Relaxed surfaces of PtNb2Te6 (C2/m)

Miller indices refer to the conventional cell with roughly a = 20.3 Å, b = 3.7 Å, c = 9.2 Å, beta = 137.0°. A slab's termination, or an adsorbate's site, needn't be the most stable one. Unless it was free, the lattice is the bulk crystal's, which may come from another functional.

A (001) slab (4 Nb, 2 Pt and 12 Te atoms), relaxed in r2SCAN+rVV10:
18
Lattice="3.7279 0 0 1.8639 10.1797 0 0 0 25.1343" pbc="T T F"
Te 3.728 4.495 7.354
Te 1.864 1.245 7.995
Te 1.864 7.913 7.971
Nb 1.864 3.813 9.329
Nb 3.728 6.331 9.468
Pt 1.864 10.16 9.47
Te 3.728 2.284 10.846
Te 3.728 8.846 10.871
Te 1.864 5.647 11.405
Te 1.864 1.091 13.73
Te 3.728 4.453 14.289
Te 1.864 8.071 14.263
Nb 3.728 0.407 15.666
Pt 3.728 6.757 15.665
Nb 1.864 2.925 15.805
Te 1.864 5.493 17.139
Te 3.728 9.004 17.163
Te 3.728 2.242 17.78
